Relaxed structures: P4/nmm SrTiN2(001) on Fd-3m Ge(110)

3 cells of SrTiN2(001) on 2 of Ge(110), with [100] along [1-10]; the film is strained by +3.2% and −2.7% in the plane and +0.1% along its normal. The learned potential PET-MAD placed the film on the substrate, for up to three pairs of terminations. DFT then relaxed up to 6 Å on each side of the interface, with the rest of the substrate held and the rest of the film rigid, and the same atoms of each slab alone.

The interface (44 Ge, 4 H, 36 N, 18 Sr and 18 Ti atoms), relaxed in r2SCAN+rVV10:
120
Lattice="4.0008 0 0 0 11.316 0 0 0 60.48" pbc="T T F"
H 0.011 1.942 7.648
H 2.002 5.136 7.644
H 0.011 7.6 7.648
H 2.002 10.794 7.644
Ge 0.004 2.852 8.89
Ge 2.004 4.229 8.89
Ge 0.004 8.509 8.89
Ge 2.004 9.887 8.89
Ge 2.004 0.001 10.861
Ge 0.004 1.418 10.861
Ge 2.004 5.659 10.861
Ge 0.004 7.076 10.861
Ge 0.002 2.829 12.864
Ge 2.003 4.246 12.863
Ge 0.002 8.487 12.864
Ge 2.003 9.904 12.863
Ge 2 0 14.864
Ge 0 1.414 14.864
Ge 2 5.658 14.864
Ge 0 7.073 14.864
Ge 0 2.829 16.865
Ge 2 4.244 16.865
Ge 0 8.487 16.865
Ge 2 9.902 16.865
Ge 2 0 18.865
Ge 0 1.414 18.865
Ge 2 5.658 18.865
Ge 0 7.073 18.865
Ge 0 2.829 20.865
Ge 2 4.244 20.865
Ge 0 8.487 20.865
Ge 2 9.902 20.865
Ge 2 0 22.866
Ge 0 1.414 22.866
Ge 2 5.658 22.866
Ge 0 7.073 22.866
Ge 4 2.822 24.88
Ge 2 4.245 24.88
Ge 4 8.504 24.856
Ge 1.999 9.922 24.888
Ge 3.998 1.41 26.926
Ge 1.999 5.672 26.872
Ge 4 7.097 26.879
Ge 1.998 11.282 26.931
Ge 3.998 3.256 28.515
Ge 0.004 8.825 28.582
Ge 1.998 4.582 29.119
Ge 2.005 10.111 29.147
Sr 1.983 7.277 31.987
Sr 1.98 3.558 32.168
Sr 1.978 11.101 32.158
N 3.981 9.147 32.347
N 3.981 1.68 32.361
N 3.982 5.451 32.386
Ti 3.981 9.173 34.149
Ti 3.981 1.661 34.162
Ti 3.981 5.444 34.178
N 1.98 1.655 34.711
N 1.98 5.428 34.726
N 1.98 9.198 34.708
N 3.981 11.079 34.939
N 3.981 3.541 34.961
N 3.981 7.319 34.991
Ti 1.98 3.542 35.482
Ti 1.98 7.317 35.479
Ti 1.98 11.08 35.476
N 1.98 3.54 37.306
N 1.98 7.312 37.306
N 1.98 11.084 37.306
Sr 3.981 1.656 37.414
Sr 3.981 5.428 37.414
Sr 3.981 9.2 37.414
Sr 1.981 3.542 39.905
Sr 1.981 7.314 39.905
Sr 1.981 11.085 39.905
N 3.981 1.655 40.013
N 3.981 5.427 40.013
N 3.981 9.199 40.013
Ti 3.981 1.655 41.841
Ti 3.981 5.427 41.841
Ti 3.981 9.199 41.841
N 1.98 1.654 42.385
N 1.98 5.426 42.385
N 1.98 9.198 42.385
N 3.98 3.54 42.63
N 3.98 7.312 42.63
N 3.98 11.084 42.63
Ti 1.98 3.541 43.174
Ti 1.98 7.313 43.174
Ti 1.98 11.085 43.174
N 1.98 3.54 45.002
N 1.98 7.312 45.002
N 1.98 11.084 45.002
Sr 3.981 1.656 45.11
Sr 3.981 5.428 45.11
Sr 3.981 9.2 45.11
Sr 1.981 3.542 47.601
Sr 1.981 7.314 47.601
Sr 1.981 11.085 47.601
N 3.981 1.655 47.708
N 3.981 5.427 47.708
N 3.981 9.199 47.708
Ti 3.981 1.657 49.535
Ti 3.981 5.429 49.535
Ti 3.981 9.201 49.535
N 1.978 1.655 50.043
N 1.978 5.428 50.043
N 1.978 9.2 50.043
N 3.979 3.542 50.343
N 3.979 7.314 50.343
N 3.979 11.086 50.343
Ti 1.981 3.542 50.853
Ti 1.981 7.314 50.853
Ti 1.981 11.086 50.853
N 1.979 3.538 52.667
N 1.979 7.31 52.667
N 1.979 11.082 52.667
Sr 3.985 1.659 52.822
Sr 3.985 5.431 52.822
Sr 3.985 9.203 52.822

The strained slab of P4/nmm SrTiN2(001) alone (36 N, 18 Sr and 18 Ti atoms), relaxed in r2SCAN+rVV10:
72
Lattice="4.0008 0 0 0 11.316 0 0 0 34.56" pbc="T T F"
Sr 1.982 3.536 6.999
Sr 1.982 7.308 6.998
Sr 1.982 11.08 6.998
N 3.981 1.648 7.119
N 3.981 5.42 7.119
N 3.981 9.192 7.119
Ti 3.981 1.648 8.929
Ti 3.981 5.42 8.929
Ti 3.981 9.192 8.929
N 1.981 1.648 9.469
N 1.98 5.42 9.469
N 1.98 9.192 9.469
N 3.981 3.534 9.718
N 3.981 7.306 9.718
N 3.981 11.078 9.718
Ti 1.981 3.534 10.26
Ti 1.981 7.306 10.26
Ti 1.981 11.078 10.26
N 1.981 3.533 12.079
N 1.981 7.305 12.079
N 1.981 11.077 12.079
Sr 3.981 1.648 12.187
Sr 3.981 5.42 12.187
Sr 3.981 9.192 12.187
Sr 1.981 3.534 14.679
Sr 1.981 7.306 14.679
Sr 1.981 11.078 14.679
N 3.981 1.648 14.786
N 3.981 5.42 14.786
N 3.981 9.192 14.786
Ti 3.981 1.648 16.614
Ti 3.981 5.42 16.614
Ti 3.981 9.192 16.614
N 1.981 1.647 17.158
N 1.981 5.419 17.158
N 1.981 9.191 17.158
N 3.981 3.533 17.403
N 3.981 7.305 17.403
N 3.981 11.077 17.403
Ti 1.98 3.534 17.947
Ti 1.98 7.306 17.947
Ti 1.98 11.078 17.947
N 1.981 3.533 19.775
N 1.981 7.305 19.775
N 1.981 11.077 19.775
Sr 3.981 1.648 19.883
Sr 3.981 5.42 19.883
Sr 3.981 9.192 19.883
Sr 1.981 3.534 22.374
Sr 1.981 7.306 22.374
Sr 1.981 11.078 22.374
N 3.981 1.648 22.481
N 3.981 5.42 22.481
N 3.981 9.192 22.481
Ti 3.981 1.649 24.308
Ti 3.981 5.421 24.308
Ti 3.981 9.193 24.308
N 1.978 1.648 24.816
N 1.978 5.42 24.816
N 1.978 9.192 24.816
N 3.979 3.535 25.116
N 3.979 7.307 25.116
N 3.979 11.079 25.116
Ti 1.981 3.535 25.626
Ti 1.981 7.307 25.626
Ti 1.981 11.079 25.626
N 1.98 3.53 27.44
N 1.98 7.303 27.44
N 1.98 11.075 27.44
Sr 3.985 1.651 27.595
Sr 3.985 5.423 27.595
Sr 3.985 9.195 27.595
